Relaxed surfaces of MgFe2O4 (Fd-3m)

Miller indices refer to the conventional cell with roughly a = 8.4 Å. A slab's termination, or an adsorbate's site, needn't be the most stable one. Unless it was free, the lattice is the bulk crystal's, which may come from another functional.

A (100) slab with Cl added as an adsorbate (1 Cl, 16 Fe, 8 Mg and 32 O atoms, net moment 1 μB), relaxed in r2SCAN with the first 29 atoms held:
57
Lattice="8.4636 0 0 0 8.4636 0 0 0 22.7263" pbc="T T F"
Mg 1.839 6.659 6.77
O 0.172 2.334 6.909
O 1.947 4.353 6.917
O 4.104 6.497 6.903
O 6.132 8.278 6.904
O 2.217 0.115 7.001
O 8.377 6.263 7.018
Fe 4.256 0.063 7.084
O 3.993 1.992 7.071
Fe 2.068 2.304 7.08
Fe 8.421 4.215 7.114
O 6.477 4.496 7.108
Fe 6.103 6.375 7.093
Mg 7.396 1.064 7.822
Mg 3.327 5.119 8.104
O 2.028 6.47 8.948
Fe 2.063 0.072 9.049
O 4.107 0.121 9.039
O 2.189 2.077 9.009
Fe 4.27 2.1 9.028
O 6.378 6.274 9.046
Fe 8.402 6.451 8.972
O 6.277 2.181 9.132
Fe 6.352 4.199 9.078
O 8.325 4.365 9.078
O 0.076 8.435 9.096
O 4.397 4.078 9.26
Mg 0.997 3.16 10.106
Mg 5.229 7.42 10.12
O 0.126 6.488 11.042
O 4.317 2.127 11.085
Fe 6.383 2.127 11.107
O 6.274 4.138 11.116
O 2.243 4.32 11.085
Fe 2.096 6.322 11.125
O 2.041 8.349 11.121
O 6.427 0.04 11.233
Fe 4.245 4.109 11.224
O 4.14 6.2 11.206
Fe 0.025 0.017 11.258
O 8.358 1.994 11.255
Mg 7.457 5.373 12.201
Mg 3.188 1.034 12.343
O 6.285 2.142 13.065
O 0.275 4.149 13.077
Fe 2.066 4.156 13.105
O 2.302 5.971 13.141
Fe 4.289 6.341 13.134
Fe 6.238 0.237 13.152
O 8.148 0.25 13.244
O 3.943 4.102 13.232
O 1.954 2.319 13.294
O 4.45 8.223 13.33
Fe 0.018 2.167 13.358
O 6.032 5.729 13.52
Mg 5.772 3.807 14.023
Cl 7.483 2.885 15.542

A (100) slab with Cl added as an adsorbate (1 Cl, 16 Fe, 8 Mg and 32 O atoms, net moment 1 μB), relaxed in r2SCAN with the first 29 atoms held:
57
Lattice="8.4636 0 0 0 8.4636 0 0 0 22.7263" pbc="T T F"
Mg 1.839 6.659 6.77
O 0.172 2.334 6.909
O 1.947 4.353 6.917
O 4.104 6.497 6.903
O 6.132 8.278 6.904
O 2.217 0.115 7.001
O 8.377 6.263 7.018
Fe 4.256 0.063 7.084
O 3.993 1.992 7.071
Fe 2.068 2.304 7.08
Fe 8.421 4.215 7.114
O 6.477 4.496 7.108
Fe 6.103 6.375 7.093
Mg 7.396 1.064 7.822
Mg 3.327 5.119 8.104
O 2.028 6.47 8.948
Fe 2.063 0.072 9.049
O 4.107 0.121 9.039
O 2.189 2.077 9.009
Fe 4.27 2.1 9.028
O 6.378 6.274 9.046
Fe 8.402 6.451 8.972
O 6.277 2.181 9.132
Fe 6.352 4.199 9.078
O 8.325 4.365 9.078
O 0.076 8.435 9.096
O 4.397 4.078 9.26
Mg 0.997 3.16 10.106
Mg 5.229 7.42 10.12
O 0.097 6.444 11.037
O 4.317 2.162 11.124
O 2.219 4.317 11.115
Fe 2.06 6.308 11.098
O 2.014 8.344 11.078
O 6.42 0.084 11.207
O 8.353 2.007 11.201
Fe 6.313 2.104 11.181
O 6.268 4.133 11.155
Fe 4.262 4.167 11.227
O 4.095 6.224 11.188
Fe 0.001 8.436 11.215
Mg 3.125 1.031 12.278
Mg 7.447 5.324 12.284
Fe 0.032 2.124 13.14
Fe 2.054 4.197 13.131
O 2.241 6.001 13.123
Fe 4.221 6.453 13.119
Fe 6.307 8.339 13.146
O 8.248 0.207 13.157
O 6.45 2.062 13.215
O 0.243 4.112 13.247
O 3.995 4.245 13.219
O 1.997 2.366 13.255
O 6.139 6.422 13.27
O 4.354 8.342 13.291
Mg 5.177 3.079 14.272
Cl 5.126 3.088 16.469

A (100) slab with Cl added as an adsorbate (1 Cl, 16 Fe, 8 Mg and 32 O atoms, net moment 1 μB), relaxed in r2SCAN with the first 29 atoms held:
57
Lattice="8.4636 0 0 0 8.4636 0 0 0 22.7263" pbc="T T F"
Mg 1.839 6.659 6.77
O 0.172 2.334 6.909
O 1.947 4.353 6.917
O 4.104 6.497 6.903
O 6.132 8.278 6.904
O 2.217 0.115 7.001
O 8.377 6.263 7.018
Fe 4.256 0.063 7.084
O 3.993 1.992 7.071
Fe 2.068 2.304 7.08
Fe 8.421 4.215 7.114
O 6.477 4.496 7.108
Fe 6.103 6.375 7.093
Mg 7.396 1.064 7.822
Mg 3.327 5.119 8.104
O 2.028 6.47 8.948
Fe 2.063 0.072 9.049
O 4.107 0.121 9.039
O 2.189 2.077 9.009
Fe 4.27 2.1 9.028
O 6.378 6.274 9.046
Fe 8.402 6.451 8.972
O 6.277 2.181 9.132
Fe 6.352 4.199 9.078
O 8.325 4.365 9.078
O 0.076 8.435 9.096
O 4.397 4.078 9.26
Mg 0.997 3.16 10.106
Mg 5.229 7.42 10.12
O 0.115 6.45 11.044
O 6.263 4.118 11.142
O 4.099 6.196 11.119
Fe 2.103 6.35 11.103
O 2.016 8.365 11.064
O 6.416 0.075 11.197
O 8.348 2 11.208
Fe 6.315 2.103 11.185
O 4.299 2.165 11.151
Fe 4.252 4.154 11.228
O 2.186 4.323 11.182
Fe 0.007 8.443 11.209
Mg 7.428 5.327 12.231
Mg 3.118 1.001 12.328
Fe 1.959 4.202 13.124
O 2.415 6.171 13.128
Fe 4.231 6.354 13.124
Fe 6.304 8.375 13.127
O 8.225 0.183 13.159
O 6.383 1.988 13.209
Fe 0.071 2.113 13.161
O 4.176 4.428 13.226
O 6.066 6.407 13.232
O 1.984 2.286 13.297
O 0.072 4.085 13.276
O 4.328 8.171 13.251
Mg 5.511 3.387 14.241
Cl 5.771 3.641 16.41

A (100) slab (16 Fe, 8 Mg and 32 O atoms), relaxed in r2SCAN with the first 29 atoms held:
56
Lattice="8.4636 0 0 0 8.4636 0 0 0 22.7263" pbc="T T F"
Mg 1.839 6.659 6.77
O 0.172 2.334 6.909
O 1.947 4.353 6.917
O 4.104 6.497 6.903
O 6.132 8.278 6.904
O 2.217 0.115 7.001
O 8.377 6.263 7.018
Fe 4.256 0.063 7.084
O 3.993 1.992 7.071
Fe 2.068 2.304 7.08
Fe 8.421 4.215 7.114
O 6.477 4.496 7.108
Fe 6.103 6.375 7.093
Mg 7.396 1.064 7.822
Mg 3.327 5.119 8.104
O 2.028 6.47 8.948
Fe 2.063 0.072 9.049
O 4.107 0.121 9.039
O 2.189 2.077 9.009
Fe 4.27 2.1 9.028
O 6.378 6.274 9.046
Fe 8.402 6.451 8.972
O 6.277 2.181 9.132
Fe 6.352 4.199 9.078
O 8.325 4.365 9.078
O 0.076 8.435 9.096
O 4.397 4.078 9.26
Mg 0.997 3.16 10.106
Mg 5.229 7.42 10.12
O 0.165 6.501 10.966
O 4.308 2.144 11.13
O 4.094 6.214 11.149
Fe 2.121 6.38 11.148
O 2.046 8.399 11.093
Fe 0.038 0.016 11.199
O 6.421 0.038 11.218
Fe 6.295 2.043 11.178
O 8.339 1.994 11.187
O 2.147 4.305 11.18
Fe 4.171 4.129 11.253
O 6.259 4.109 11.278
Mg 7.559 5.46 12.123
Mg 3.164 1.052 12.403
Fe 0.024 2.054 13.142
Fe 1.873 4.204 13.134
O 2.246 6.084 13.118
Fe 4.19 6.365 13.112
Fe 6.299 8.276 13.147
O 8.225 0.124 13.156
O 6.448 2 13.225
O 4.145 4.317 13.208
O 1.901 2.301 13.321
O 8.335 4.082 13.324
O 6.178 6.226 13.313
O 4.402 8.246 13.316
Mg 6.07 3.919 13.458
